Relaxed surfaces of PbSn3Te4 (Pm-3m)

Miller indices refer to the conventional cell with roughly a = 6.5 Å. A slab's termination, or an adsorbate's site, needn't be the most stable one. Unless it was free, the lattice is the bulk crystal's, which may come from another functional.

A (100) slab (2 Pb, 6 Sn and 8 Te atoms), relaxed in r2SCAN+rVV10 with the first 8 atoms held:
16
Lattice="6.3751 0 0 0 6.3751 0 0 0 23.9826" pbc="T T F"
Pb 0 0 10.398
Te 3.188 0 10.398
Te 0 3.188 10.398
Sn 3.188 3.188 10.398
Te 0 0 13.585
Sn 3.188 0 13.585
Sn 0 3.188 13.585
Te 3.188 3.188 13.585
Te 0 0 7.262
Sn 3.188 0 7.435
Sn 0 3.188 7.435
Te 3.188 3.188 7.398
Sn 3.188 3.188 16.526
Pb 0 0 16.634
Te 3.188 0 16.615
Te 0 3.188 16.615

A (110) slab (3 Pb, 9 Sn and 12 Te atoms), relaxed in r2SCAN+rVV10:
24
Lattice="6.3751 0 0 0 9.0157 0 0 0 27.9436" pbc="T T F"
Te 0 6.85 7.195
Sn 3.188 6.774 7.535
Pb 0 4.669 9.362
Sn 0 8.771 9.404
Te 3.188 4.518 9.452
Te 3.188 8.98 9.465
Te 0 6.761 11.621
Sn 3.188 6.77 11.567
Te 0 2.295 11.74
Sn 3.188 2.274 11.861
Pb 0 0.1 13.972
Sn 0 4.304 13.972
Te 3.188 4.489 13.972
Te 3.188 9.014 13.972
Sn 3.188 2.274 16.082
Te 0 2.295 16.204
Te 0 6.761 16.322
Sn 3.188 6.77 16.377
Te 3.188 4.518 18.491
Sn 0 8.771 18.539
Te 3.188 8.98 18.479
Pb 0 4.669 18.581
Sn 3.188 6.774 20.408
Te 0 6.85 20.749

A (310) slab (6 Pb, 18 Sn and 24 Te atoms), relaxed in r2SCAN+rVV10 with the first 16 atoms held:
48
Lattice="6.3751 0 0 0 20.1598 0 0 0 25.5079" pbc="T T F"
Te 0 5.04 11.242
Sn 3.188 5.04 11.242
Te 0 15.12 11.242
Sn 3.188 15.12 11.242
Pb 0 2.016 12.25
Te 3.188 2.016 12.25
Sn 0 12.096 12.25
Te 3.188 12.096 12.25
Te 0 9.072 13.258
Sn 3.188 9.072 13.258
Te 0 19.152 13.258
Sn 3.188 19.152 13.258
Sn 0 6.048 14.266
Te 3.188 6.048 14.266
Pb 0 16.128 14.266
Te 3.188 16.128 14.266
Te 0 6.995 7.161
Te 0 17.276 7.21
Sn 3.188 6.918 7.443
Sn 3.188 17.034 7.442
Te 3.188 4.119 8.29
Sn 0 4.291 8.344
Te 3.188 14.201 8.263
Pb 0 14.383 8.277
Te 0 1.017 9.278
Te 0 11.198 9.379
Sn 3.188 1.069 9.461
Sn 3.188 11.182 9.473
Pb 0 8.14 9.985
Sn 0 18.263 9.957
Te 3.188 8.062 10.174
Te 3.188 18.144 10.159
Te 0 2.996 15.354
Te 0 13.098 15.388
Sn 3.188 2.898 15.494
Sn 3.188 12.998 15.519
Sn 0 20.064 16.038
Pb 0 9.987 16.136
Te 3.188 10.033 16.15
Te 3.188 20.114 16.126
Sn 3.188 6.751 17.15
Sn 3.188 16.852 17.161
Te 0 6.931 17.254
Te 0 17.082 17.346
Sn 0 14.261 18.087
Pb 0 4.079 18.165
Te 3.188 14.086 18.244
Te 3.188 3.964 18.25

A (210) slab (4 Pb, 12 Sn and 16 Te atoms), relaxed in r2SCAN+rVV10 with the first 12 atoms held:
32
Lattice="6.3751 0 0 0 14.2551 0 0 0 25.8241" pbc="T T F"
Te 0 4.277 11.487
Sn 3.188 4.277 11.487
Pb 0 11.404 11.487
Te 3.188 11.404 11.487
Sn 0 1.426 12.912
Te 3.188 1.426 12.912
Te 0 8.553 12.912
Sn 3.188 8.553 12.912
Pb 0 5.702 14.338
Te 3.188 5.702 14.338
Te 0 12.83 14.338
Sn 3.188 12.83 14.338
Te 3.188 12.837 7.253
Sn 0 12.694 7.389
Te 0 10.04 8.587
Sn 3.188 10.259 8.739
Pb 0 2.905 8.785
Te 3.188 2.945 8.758
Sn 3.188 0.133 9.751
Te 0 0.053 9.875
Te 3.188 7.128 10.285
Sn 0 7.216 10.313
Sn 3.188 2.758 15.513
Te 0 2.758 15.569
Te 3.188 9.899 15.909
Sn 0 9.824 16.112
Sn 3.188 7.108 16.963
Te 0 7.072 17.143
Pb 0 13.982 17.158
Te 3.188 14.113 17.152
Sn 3.188 11.462 18.425
Te 0 11.28 18.65
